Relaxed point defects in SbAsLi6 (I41/amd)

Each is one defect in a periodic cell, named by the atoms that it adds and removes. Nearby atoms may have rearranged, and its site needn't be the most stable one. Unless it was free, the lattice is the bulk crystal's, which may come from another functional.

Sb in place of one Li atom (As10Li59Sb11, charge -3, atomic moments summing to 0.4 μB), loosely relaxed in r2SCAN:
80
Lattice="9.4752 3.1584 -6.3946 -3.1584 9.4752 -6.3946 9.4752 3.1584 6.3946" pbc="T T T"
Sb 6.313 12.585 -9.708
Sb 6.332 9.302 -9.563
As 9.866 12.675 -9.536
Li 4.736 11.298 -8.054
Li 7.916 11.285 -8.076
Li 4.751 7.701 -7.99
Li 7.889 7.677 -7.963
Li 11.135 11.229 -7.954
Li 11.187 14.065 -7.927
Li -0.087 9.356 -6.683
Li 6.304 9.57 -6.604
As 6.308 6.231 -6.392
Sb 3.185 9.461 -6.418
Sb 9.486 9.487 -6.391
As 12.716 12.636 -6.352
Li 3.169 6.325 -6.173
Li 9.416 12.618 -6.183
Li 9.576 6.158 -6.148
As 6.313 12.625 -6.05
Li 4.864 4.728 -4.803
Li 1.433 7.899 -4.793
Li 4.915 7.853 -4.814
Li 7.738 7.861 -4.803
Li 11.216 7.872 -4.779
Li 11.268 11.092 -4.812
Li 14.072 11.064 -4.783
Li 11.188 14.217 -4.835
Li 11.209 4.534 -4.687
Li 7.762 4.595 -4.672
Li 4.837 11.011 -4.738
Li 7.749 10.976 -4.734
Li 14.027 14.385 -4.703
Li -1.402 8.003 -4.646
Li 3.197 3.24 -3.431
Li 3.109 9.391 -3.411
Li 15.684 9.434 -3.429
Li 9.599 9.498 -3.429
As 5.921 3.136 -3.153
Sb 3.159 6.316 -3.187
Sb 9.466 6.463 -3.18
As 6.254 9.39 -3.226
As 12.628 9.486 -3.222
Li 6.306 12.536 -3.214
Sb 9.54 12.568 -3.225
Li 12.65 6.152 -2.985
Li 6.263 6.269 -2.957
Li 12.611 12.699 -2.984
Li 0.049 6.241 -2.938
Li 17.453 8.092 -1.759
Li 1.569 1.713 -1.742
Li 7.912 4.476 -1.685
Li 11.008 4.461 -1.659
Li 4.713 10.902 -1.685
Li 7.854 10.856 -1.729
Li 4.622 1.728 -1.554
Li 1.592 4.565 -1.558
Li 14.136 8.046 -1.631
Li 4.76 8.062 -1.578
Li 7.887 8.092 -1.603
Li 11.051 8.079 -1.607
Li 11.095 10.893 -1.611
Li 4.632 4.541 -1.542
Li 15.871 6.514 -0.295
Li 9.477 6.234 -0.216
Li 3.165 6.35 -0.169
As 3.073 3.114 0.048
Sb 6.315 6.283 -0.001
Sb 12.594 6.312 -0.026
As 9.465 9.543 -0.006
Li 6.378 3.208 0.223
Li 6.275 9.632 0.251
Li 4.614 1.567 1.556
Li 4.509 4.698 1.591
Li 8.052 7.918 1.587
Li 10.882 7.937 1.56
Li 8.077 4.798 1.692
Li 10.92 4.765 1.685
Sb 6.253 3.221 3.173
As 9.542 6.448 3.166
Sb 9.476 3.166 6.049

Li in place of one As atom (As9Li61Sb10, charge +4), relaxed in r2SCAN:
80
Lattice="9.4752 3.1584 -6.3946 -3.1584 9.4752 -6.3946 9.4752 3.1584 6.3946" pbc="T T T"
Li 6.314 12.631 -9.934
Sb 6.303 9.516 -9.563
As 9.516 12.613 -9.615
Li 4.493 11.049 -8.239
Li 8.113 11.028 -8.237
Li 7.909 7.73 -8.002
Li 4.654 7.757 -7.982
Li 11.04 11.161 -7.981
Li 11.081 14.056 -8.014
Li 6.294 9.26 -6.621
Li -0.054 9.48 -6.592
As 6.288 6.338 -6.408
Sb 3.172 9.53 -6.397
Sb 9.408 9.491 -6.391
Li 6.333 12.625 -6.395
As 12.609 12.605 -6.38
Li 3.161 6.315 -6.193
Li 9.461 6.261 -6.196
Li 9.693 12.614 -6.174
Li 7.701 4.75 -4.82
Li 11.238 4.747 -4.825
Li 4.913 4.763 -4.825
Li -1.387 7.875 -4.824
Li 1.402 7.862 -4.824
Li 4.844 7.905 -4.812
Li 7.738 7.869 -4.778
Li 11.212 7.887 -4.826
Li 11.189 10.972 -4.811
Li 14.048 11.057 -4.824
Li 11.215 14.229 -4.788
Li 14.027 14.203 -4.824
Li 4.711 10.839 -4.561
Li 7.896 10.797 -4.543
Li 3.318 3.303 -3.292
Li 2.999 9.328 -3.303
As 6.274 3.177 -3.209
Sb 3.163 6.311 -3.198
Sb 9.495 6.269 -3.167
Li 12.74 6.486 -3.162
As 6.288 9.429 -3.177
Li 9.649 9.365 -3.226
As 12.629 9.471 -3.198
Li 15.63 9.581 -3.245
Li 12.522 12.469 -3.163
Sb 9.428 12.615 -3.229
Li 0.146 6.152 -3.097
Li 6.17 6.474 -3.098
Li 11.304 4.737 -1.853
Li 7.682 4.763 -1.83
Li 4.709 1.733 -1.61
Li 1.593 1.769 -1.573
Li 1.604 4.558 -1.572
Li 4.749 4.627 -1.581
Li 11.137 8.031 -1.582
Li 4.703 8.07 -1.569
Li 7.876 8.055 -1.61
Li 14.219 8.056 -1.574
Li 17.357 8.082 -1.573
Li 4.718 10.858 -1.575
Li 7.902 10.869 -1.572
Li 11.05 10.894 -1.571
Li 3.152 6.312 -0.202
Li 15.84 6.307 -0.207
Li 9.49 6.53 -0.218
As 3.182 3.187 0.014
Sb 6.367 6.301 0.003
Sb 12.615 6.26 -0.01
Sb 18.943 6.314 -0.003
As 9.505 9.448 -0.02
Li 6.107 3.175 0.22
Li 6.321 9.523 0.202
Li 4.576 1.561 1.606
Li 4.598 4.819 1.582
Li 8.05 7.925 1.61
Li 10.945 7.879 1.581
Li 7.892 4.976 1.841
Li 11.079 4.954 1.835
Sb 6.366 3.173 3.166
As 9.487 6.354 3.21
Li 9.471 3.162 3.537

Li in place of one As atom (As9Li61Sb10, charge -2), relaxed in r2SCAN:
80
Lattice="9.4752 3.1584 -6.3946 -3.1584 9.4752 -6.3946 9.4752 3.1584 6.3946" pbc="T T T"
Sb 6.303 9.426 -9.658
As 9.545 12.618 -9.697
Li 4.664 11.207 -8.141
Li 7.944 11.217 -8.135
Li 4.732 7.749 -8
Li 7.867 7.763 -7.986
Li 10.998 11.221 -7.993
Li 11.005 14.044 -7.997
Li 6.285 9.556 -6.699
Li 0.033 9.502 -6.558
As 6.313 6.368 -6.39
Sb 3.157 9.453 -6.391
Sb 9.467 9.498 -6.403
Li 6.309 12.621 -6.394
As 12.592 12.618 -6.401
Li 3.168 6.323 -6.168
Li 9.441 6.35 -6.244
Li 9.385 12.64 -6.11
Li 4.922 4.79 -4.83
Li 7.71 4.775 -4.799
Li 11.241 4.771 -4.801
Li -1.399 7.86 -4.803
Li 1.401 7.85 -4.829
Li 7.723 7.949 -4.795
Li 11.229 7.88 -4.84
Li 4.911 7.956 -4.79
Li 11.192 11.05 -4.811
Li 14.036 11.052 -4.828
Li 11.189 14.18 -4.813
Li 14.024 14.179 -4.812
Li 4.893 10.967 -4.647
Li 7.723 10.987 -4.642
Li 3.296 3.211 -3.433
Li 9.465 3.155 -3.399
Li 3.031 9.418 -3.406
Li 9.558 9.415 -3.405
Li 15.752 9.515 -3.42
As 6.238 3.157 -3.328
Sb 9.491 6.368 -3.261
Sb 3.166 6.314 -3.196
As 12.624 9.469 -3.204
As 6.306 9.394 -3.066
Sb 9.527 12.615 -3.136
Li 0.033 6.212 -2.974
Li 12.685 6.407 -2.982
Li 6.27 6.454 -2.974
Li 6.321 12.631 -2.998
Li 12.573 12.562 -2.992
Li 7.834 4.574 -1.757
Li 11.108 4.59 -1.744
Li 4.776 1.747 -1.604
Li 1.617 1.766 -1.602
Li 1.622 4.565 -1.576
Li 4.803 4.557 -1.602
Li 7.924 8.031 -1.585
Li 11.053 8.04 -1.586
Li 4.696 8.07 -1.563
Li 14.227 8.083 -1.564
Li 17.337 8.08 -1.587
Li 4.699 10.867 -1.595
Li 7.926 10.865 -1.592
Li 11.038 10.871 -1.562
Li 9.487 6.227 -0.269
Li 3.164 6.312 -0.227
Li 15.744 6.29 -0.152
As 3.204 3.165 -0.006
Sb 6.319 6.282 0.004
Sb 12.624 6.341 -0.003
As 9.48 9.431 0.004
Li 6.345 9.432 0.155
Li 6.4 3.124 0.291
Li 4.59 1.593 1.599
Li 4.598 4.732 1.591
Li 10.885 7.849 1.606
Li 8.069 7.854 1.595
Li 8.068 4.775 1.738
Li 10.913 4.803 1.745
Sb 6.269 3.169 3.251
As 9.471 6.392 3.307
Sb 9.473 3.159 6.392

Li in place of one As atom (As9Li61Sb10, charge +3, atomic moments summing to 0.3 μB), relaxed in r2SCAN:
80
Lattice="9.4752 3.1584 -6.3946 -3.1584 9.4752 -6.3946 9.4752 3.1584 6.3946" pbc="T T T"
Sb 6.303 9.498 -9.577
As 9.506 12.618 -9.623
Li 4.527 11.071 -8.217
Li 8.085 11.052 -8.221
Li 7.906 7.728 -8.003
Li 4.664 7.754 -7.985
Li 11.032 11.164 -7.985
Li 11.068 14.057 -8.01
Li 6.307 9.282 -6.627
Li -0.045 9.485 -6.59
As 6.292 6.34 -6.406
Sb 3.178 9.54 -6.403
Sb 9.402 9.498 -6.392
Li 6.329 12.627 -6.395
As 12.608 12.608 -6.381
Li 3.16 6.316 -6.183
Li 9.456 6.273 -6.198
Li 9.668 12.625 -6.169
Li 4.909 4.765 -4.827
Li 7.704 4.756 -4.816
Li 11.237 4.754 -4.821
Li -1.391 7.87 -4.82
Li 1.404 7.863 -4.825
Li 4.848 7.913 -4.808
Li 7.739 7.882 -4.781
Li 11.215 7.887 -4.829
Li 11.191 10.98 -4.811
Li 14.042 11.059 -4.825
Li 11.217 14.225 -4.788
Li 14.028 14.199 -4.818
Li 7.876 10.834 -4.566
Li 4.735 10.865 -4.575
Li 9.475 3.158 -3.523
Li 3.312 3.282 -3.31
Li 3.005 9.349 -3.319
Li 9.628 9.369 -3.257
Li 15.651 9.577 -3.276
As 6.281 3.175 -3.22
Sb 3.159 6.312 -3.197
Sb 9.494 6.289 -3.181
As 6.293 9.438 -3.168
As 12.628 9.472 -3.198
Sb 9.449 12.613 -3.218
Li 0.123 6.158 -3.08
Li 6.19 6.467 -3.082
Li 12.736 6.463 -3.129
Li 12.527 12.487 -3.132
Li 7.709 4.739 -1.816
Li 11.267 4.717 -1.828
Li 4.722 1.733 -1.609
Li 1.598 1.765 -1.577
Li 1.606 4.56 -1.572
Li 4.757 4.625 -1.584
Li 11.127 8.033 -1.584
Li 4.705 8.066 -1.568
Li 7.88 8.057 -1.608
Li 14.22 8.06 -1.573
Li 17.352 8.079 -1.578
Li 4.712 10.861 -1.578
Li 7.906 10.87 -1.577
Li 11.048 10.888 -1.568
Li 3.153 6.312 -0.213
Li 15.829 6.301 -0.202
Li 9.481 6.504 -0.225
As 3.184 3.184 0.009
Sb 12.61 6.249 -0.01
Sb 6.377 6.295 0.012
Sb 18.943 6.316 0
As 9.501 9.448 -0.014
Li 6.132 3.165 0.227
Li 6.325 9.513 0.195
Li 4.572 1.564 1.605
Li 4.597 4.809 1.586
Li 8.05 7.911 1.607
Li 10.943 7.872 1.584
Li 7.914 4.941 1.818
Li 11.056 4.925 1.818
Sb 6.345 3.17 3.177
As 9.485 6.346 3.219
Li 9.47 3.161 3.521

Li in place of one As atom (As9Li61Sb10, charge -1, atomic moments summing to 0.3 μB), relaxed in r2SCAN:
80
Lattice="9.4752 3.1584 -6.3946 -3.1584 9.4752 -6.3946 9.4752 3.1584 6.3946" pbc="T T T"
As 9.521 12.627 -9.654
Sb 6.303 9.448 -9.628
Li 4.655 11.187 -8.078
Li 7.965 11.178 -8.077
Li 4.719 7.743 -7.995
Li 7.888 7.751 -7.99
Li 11.011 11.207 -7.994
Li 11.019 14.058 -7.989
Li 6.3 9.479 -6.663
Li 0.019 9.495 -6.568
As 6.322 6.358 -6.395
Sb 3.139 9.446 -6.388
Sb 9.5 9.457 -6.4
Li 6.31 12.625 -6.395
As 12.6 12.635 -6.401
Li 3.155 6.316 -6.172
Li 9.45 6.339 -6.228
Li 9.451 12.623 -6.13
Li 4.918 4.783 -4.824
Li 7.725 4.76 -4.796
Li 11.227 4.753 -4.802
Li -1.416 7.877 -4.795
Li 1.401 7.864 -4.816
Li 4.889 7.932 -4.794
Li 7.74 7.929 -4.8
Li 11.234 7.877 -4.834
Li 11.205 11.038 -4.81
Li 14.035 11.061 -4.824
Li 11.2 14.196 -4.812
Li 14.039 14.198 -4.803
Li 4.866 10.972 -4.708
Li 7.758 10.969 -4.712
Li 3.292 3.196 -3.403
Li 9.47 3.161 -3.382
Li 3.05 9.438 -3.379
Li 9.55 9.42 -3.393
Li 15.75 9.52 -3.388
As 6.261 3.161 -3.271
Sb 3.16 6.314 -3.195
Sb 9.494 6.345 -3.229
As 12.626 9.47 -3.201
Sb 9.506 12.614 -3.171
As 6.305 9.417 -3.125
Li 0.033 6.212 -3.009
Li 6.284 6.446 -2.996
Li 12.678 6.382 -3.007
Li 12.579 12.568 -3.01
Li 7.815 4.608 -1.687
Li 11.124 4.603 -1.68
Li 1.601 1.747 -1.604
Li 4.768 1.732 -1.597
Li 1.615 4.556 -1.585
Li 4.78 4.581 -1.602
Li 7.908 8.043 -1.587
Li 11.066 8.045 -1.588
Li 4.698 8.071 -1.568
Li 14.226 8.073 -1.571
Li 17.356 8.067 -1.594
Li 4.717 10.887 -1.599
Li 7.912 10.878 -1.596
Li 11.04 10.872 -1.567
Li 9.473 6.295 -0.264
Li 3.156 6.309 -0.224
Li 15.766 6.296 -0.164
As 3.2 3.153 -0.006
Sb 6.282 6.326 0
Sb 12.64 6.344 0
As 9.473 9.441 0.009
Li 6.336 9.451 0.163
Li 6.321 3.149 0.265
Li 4.588 1.579 1.597
Li 4.592 4.751 1.596
Li 8.051 7.866 1.591
Li 10.896 7.852 1.602
Li 8.027 4.802 1.674
Li 10.93 4.811 1.684
Sb 6.289 3.164 3.227
As 9.472 6.363 3.258
Li 9.478 3.161 3.38
Sb 9.474 3.157 6.392

Li in place of one Sb atom (As10Li61Sb9, charge +4), relaxed in r2SCAN:
80
Lattice="9.4752 3.1584 -6.3946 -3.1584 9.4752 -6.3946 9.4752 3.1584 6.3946" pbc="T T T"
Sb 6.313 9.539 -9.681
As 9.434 12.622 -9.687
Li 6.316 12.632 -9.536
Li 4.751 7.732 -7.994
Li 7.881 7.789 -8.03
Li 4.704 11.205 -7.996
Li 7.934 11.205 -7.993
Li 11.047 11.225 -7.998
Li 11.011 14.03 -8.02
Li 0.237 9.507 -6.555
Li 6.307 9.551 -6.63
As 6.359 6.337 -6.4
Sb 3.182 9.465 -6.4
Sb 9.481 9.502 -6.398
As 6.32 12.631 -6.396
As 12.611 12.669 -6.39
Li 3.164 6.316 -6.199
Li 9.455 6.551 -6.241
Li 9.4 12.623 -6.156
Li 4.881 4.789 -4.809
Li 1.436 7.841 -4.817
Li 4.91 7.901 -4.791
Li 7.715 7.941 -4.772
Li 11.268 7.897 -4.813
Li 4.889 11.014 -4.802
Li 7.747 11.016 -4.801
Li 11.215 11.061 -4.795
Li 14 11.054 -4.817
Li 11.158 14.199 -4.764
Li 7.606 4.902 -4.691
Li 11.371 4.888 -4.68
Li -1.283 7.725 -4.693
Li 13.895 14.062 -4.677
Li 3.189 3.254 -3.485
Li 3.1 9.378 -3.487
Li 9.582 9.43 -3.488
Li 15.659 9.516 -3.497
As 6.361 3.177 -3.289
Sb 9.488 6.248 -3.287
Li 6.32 12.622 -3.262
Sb 3.159 6.313 -3.202
As 12.639 9.474 -3.201
As 6.31 9.52 -3.109
Sb 9.411 12.621 -3.113
Li 0.1 6.266 -2.915
Li 6.228 6.347 -2.917
Li 12.685 6.426 -2.908
Li 12.601 12.507 -2.908
Li 1.746 1.87 -1.713
Li 17.222 8.217 -1.728
Li 8.049 10.738 -1.719
Li 4.568 10.756 -1.71
Li 4.79 1.762 -1.636
Li 1.636 4.595 -1.586
Li 4.737 4.565 -1.605
Li 7.865 4.587 -1.597
Li 11.089 4.584 -1.6
Li 4.689 8.036 -1.594
Li 7.91 7.995 -1.632
Li 11.05 8.054 -1.606
Li 14.213 8.105 -1.587
Li 11.057 10.838 -1.587
Li 9.488 6.244 -0.246
Li 3.157 6.324 -0.201
Li 15.558 6.295 -0.153
As 3.182 3.115 -0.004
Sb 6.302 6.288 0.001
Sb 12.603 6.327 -0.003
As 9.438 9.447 -0.01
Li 6.344 9.237 0.141
Li 6.402 3.17 0.233
Li 4.634 1.595 1.622
Li 4.577 4.723 1.592
Li 8.05 4.772 1.595
Li 10.904 4.772 1.591
Li 8.078 7.846 1.626
Li 10.883 7.895 1.594
Sb 6.388 3.161 3.277
As 9.497 6.279 3.281
Li 9.476 3.158 6.386

Li in place of one Sb atom (As10Li61Sb9, charge -2), relaxed in r2SCAN:
80
Lattice="9.4752 3.1584 -6.3946 -3.1584 9.4752 -6.3946 9.4752 3.1584 6.3946" pbc="T T T"
Li 6.334 12.622 -9.734
Sb 6.317 9.453 -9.566
As 9.518 12.63 -9.513
Li 4.741 7.719 -7.996
Li 7.888 7.674 -8.002
Li 4.724 11.205 -7.982
Li 7.916 11.198 -7.98
Li 11.076 11.209 -7.984
Li 11.108 14.03 -7.986
Li -0.004 9.488 -6.668
Li 6.319 9.414 -6.584
As 6.304 6.316 -6.4
Sb 9.482 9.438 -6.396
Sb 3.123 9.467 -6.402
As 6.319 12.628 -6.398
As 12.64 12.614 -6.391
Li 3.154 6.315 -6.182
Li 9.542 12.637 -6.213
Li 9.488 6.309 -6.123
Li 7.752 4.697 -4.767
Li 11.208 4.684 -4.761
Li 4.946 4.75 -4.78
Li 7.71 7.847 -4.798
Li -1.422 7.936 -4.771
Li 1.366 7.889 -4.788
Li 4.893 7.875 -4.801
Li 11.243 7.864 -4.776
Li 4.879 11.035 -4.812
Li 7.747 11.036 -4.816
Li 11.233 11.057 -4.795
Li 14.029 11.072 -4.777
Li 11.278 14.205 -4.797
Li 14.07 14.259 -4.769
Li 3.185 3.151 -3.439
Li 9.451 9.447 -3.436
Li 3.106 9.477 -3.434
Li 15.805 9.49 -3.441
As 6.318 9.442 -3.262
Sb 3.161 6.321 -3.197
Sb 9.486 6.335 -3.165
As 12.632 9.472 -3.203
Sb 9.5 12.628 -3.236
As 6.287 3.161 -3.135
Li 6.305 12.614 -3.068
Li -0.001 6.28 -2.965
Li 6.329 6.35 -2.961
Li 12.664 6.291 -2.955
Li 12.62 12.651 -2.966
Li 1.528 1.721 -1.644
Li 4.698 1.767 -1.61
Li 1.586 4.527 -1.621
Li 4.716 4.578 -1.602
Li 7.89 4.59 -1.591
Li 11.072 4.581 -1.581
Li 17.417 8.036 -1.644
Li 4.726 8.103 -1.62
Li 7.907 8.111 -1.603
Li 11.056 8.072 -1.608
Li 14.235 8.083 -1.624
Li 4.762 10.912 -1.633
Li 7.863 10.913 -1.625
Li 11.028 10.869 -1.626
Li 15.799 6.348 -0.272
Li 3.155 6.313 -0.215
Li 9.478 6.386 -0.186
Li 0.005 0.002 -0.002
As 3.156 3.164 -0.012
Sb 6.304 6.342 -0.005
Sb 12.667 6.327 -0.007
As 9.495 9.468 -0.011
Li 6.258 3.156 0.182
Li 6.305 9.475 0.258
Li 4.52 1.586 1.597
Li 4.558 4.728 1.593
Li 8.051 4.75 1.578
Li 10.907 4.749 1.583
Li 8.081 7.939 1.592
Li 10.895 7.917 1.588
As 9.478 6.353 3.119
Sb 6.287 3.162 3.153

Li in place of one Sb atom (As10Li61Sb9, charge +3, atomic moments summing to 0.3 μB), relaxed in r2SCAN:
80
Lattice="9.4752 3.1584 -6.3946 -3.1584 9.4752 -6.3946 9.4752 3.1584 6.3946" pbc="T T T"
Sb 6.315 9.526 -9.659
As 9.438 12.621 -9.656
Li 6.314 12.63 -9.547
Li 4.751 7.731 -7.993
Li 7.887 7.773 -8.025
Li 4.708 11.198 -7.984
Li 7.932 11.203 -7.982
Li 11.053 11.224 -7.992
Li 11.014 14.031 -8.021
Li 0.212 9.515 -6.58
Li 6.319 9.529 -6.628
As 6.378 6.319 -6.394
Sb 3.177 9.458 -6.4
Sb 9.488 9.495 -6.393
As 6.319 12.631 -6.396
As 12.63 12.689 -6.391
Li 3.162 6.315 -6.188
Li 9.441 6.528 -6.214
Li 9.42 12.633 -6.162
Li 4.893 4.777 -4.804
Li 1.424 7.852 -4.812
Li 4.908 7.898 -4.795
Li 7.716 7.936 -4.77
Li 11.26 7.894 -4.806
Li 4.888 11.015 -4.81
Li 7.752 11.019 -4.81
Li 11.217 11.06 -4.797
Li 14.008 11.055 -4.811
Li 11.175 14.2 -4.769
Li 7.632 4.861 -4.693
Li 11.336 4.857 -4.688
Li -1.31 7.762 -4.698
Li 13.934 14.091 -4.689
Li 3.188 3.23 -3.474
Li 3.108 9.399 -3.473
Li 9.557 9.436 -3.467
Li 15.693 9.512 -3.485
As 6.357 3.162 -3.26
Sb 9.485 6.261 -3.263
Li 6.32 12.626 -3.254
Sb 3.159 6.314 -3.201
As 12.638 9.473 -3.201
As 6.313 9.514 -3.138
Sb 9.425 12.628 -3.136
Li 0.077 6.278 -2.923
Li 6.25 6.351 -2.933
Li 12.678 6.405 -2.924
Li 12.605 12.544 -2.926
Li 1.708 1.846 -1.71
Li 17.25 8.181 -1.716
Li 4.607 10.784 -1.707
Li 8.018 10.777 -1.711
Li 4.782 1.76 -1.632
Li 1.621 4.582 -1.593
Li 4.738 4.563 -1.605
Li 7.862 4.586 -1.589
Li 11.087 4.586 -1.592
Li 4.697 8.049 -1.597
Li 7.908 8.013 -1.629
Li 11.052 8.057 -1.603
Li 14.217 8.099 -1.59
Li 11.056 10.847 -1.596
Li 3.157 6.317 -0.213
Li 9.476 6.261 -0.239
Li 15.58 6.281 -0.177
As 3.165 3.097 -0.001
Sb 6.297 6.291 -0.006
Sb 12.609 6.332 -0.005
As 9.421 9.467 -0.017
Li 6.38 3.156 0.229
Li 6.353 9.262 0.165
Li 4.618 1.589 1.621
Li 4.575 4.726 1.59
Li 8.046 4.769 1.584
Li 10.905 4.773 1.581
Li 8.077 7.853 1.621
Li 10.88 7.897 1.592
As 9.486 6.28 3.249
Sb 6.374 3.165 3.257
Li 9.477 3.161 6.387

Li in place of one Sb atom (As10Li61Sb9, charge -1, atomic moments summing to 0.3 μB), relaxed in r2SCAN:
80
Lattice="9.4752 3.1584 -6.3946 -3.1584 9.4752 -6.3946 9.4752 3.1584 6.3946" pbc="T T T"
Li 6.325 12.628 -9.703
Sb 6.319 9.467 -9.58
As 9.49 12.629 -9.555
Li 4.73 7.733 -7.999
Li 7.892 7.699 -7.997
Li 4.724 11.205 -7.978
Li 7.911 11.2 -7.976
Li 11.056 11.2 -7.988
Li 11.079 14.03 -7.989
Li 0.036 9.482 -6.656
Li 6.316 9.422 -6.594
As 6.291 6.333 -6.396
Sb 9.473 9.442 -6.394
Sb 3.125 9.473 -6.402
As 6.319 12.627 -6.397
As 12.617 12.601 -6.39
Li 3.158 6.317 -6.187
Li 9.531 12.631 -6.201
Li 9.488 6.351 -6.142
Li 4.925 4.745 -4.787
Li 7.746 4.714 -4.805
Li 11.212 4.709 -4.807
Li -1.422 7.915 -4.811
Li 1.388 7.889 -4.796
Li 4.885 7.895 -4.8
Li 7.714 7.874 -4.798
Li 11.239 7.885 -4.781
Li 4.884 11.039 -4.817
Li 7.744 11.036 -4.819
Li 11.215 11.04 -4.793
Li 14.032 11.057 -4.783
Li 11.249 14.208 -4.799
Li 14.061 14.24 -4.808
Li 3.174 3.147 -3.416
Li 3.122 9.48 -3.414
Li 9.446 9.457 -3.407
Li 15.812 9.487 -3.418
As 6.304 3.158 -3.164
Sb 3.161 6.317 -3.201
Sb 9.483 6.322 -3.186
As 6.317 9.463 -3.235
As 12.635 9.473 -3.201
Sb 9.487 12.629 -3.216
Li 6.317 12.617 -3.095
Li -0.005 6.29 -2.985
Li 6.33 6.337 -2.988
Li 12.655 6.286 -2.984
Li 12.626 12.654 -2.993
Li 1.551 1.733 -1.6
Li 4.722 1.763 -1.608
Li 1.587 4.549 -1.611
Li 4.737 4.585 -1.602
Li 7.889 4.588 -1.586
Li 11.069 4.579 -1.579
Li 4.73 8.084 -1.611
Li 7.899 8.085 -1.601
Li 11.07 8.055 -1.609
Li 14.22 8.078 -1.618
Li 17.404 8.051 -1.599
Li 4.752 10.899 -1.591
Li 7.873 10.9 -1.589
Li 11.047 10.871 -1.621
Li 15.758 6.34 -0.253
Li 3.158 6.315 -0.214
Li 9.479 6.375 -0.197
As 3.18 3.182 -0.004
Sb 6.311 6.342 -0.004
Sb 12.661 6.319 -0.004
As 9.507 9.452 -0.014
Li 6.267 3.159 0.191
Li 6.306 9.438 0.245
Li 4.547 1.581 1.594
Li 4.576 4.746 1.597
Li 8.053 4.749 1.574
Li 10.905 4.747 1.578
Li 8.079 7.917 1.592
Li 10.904 7.897 1.589
Sb 6.313 3.162 3.176
As 9.478 6.334 3.152
Li 9.478 3.159 6.39
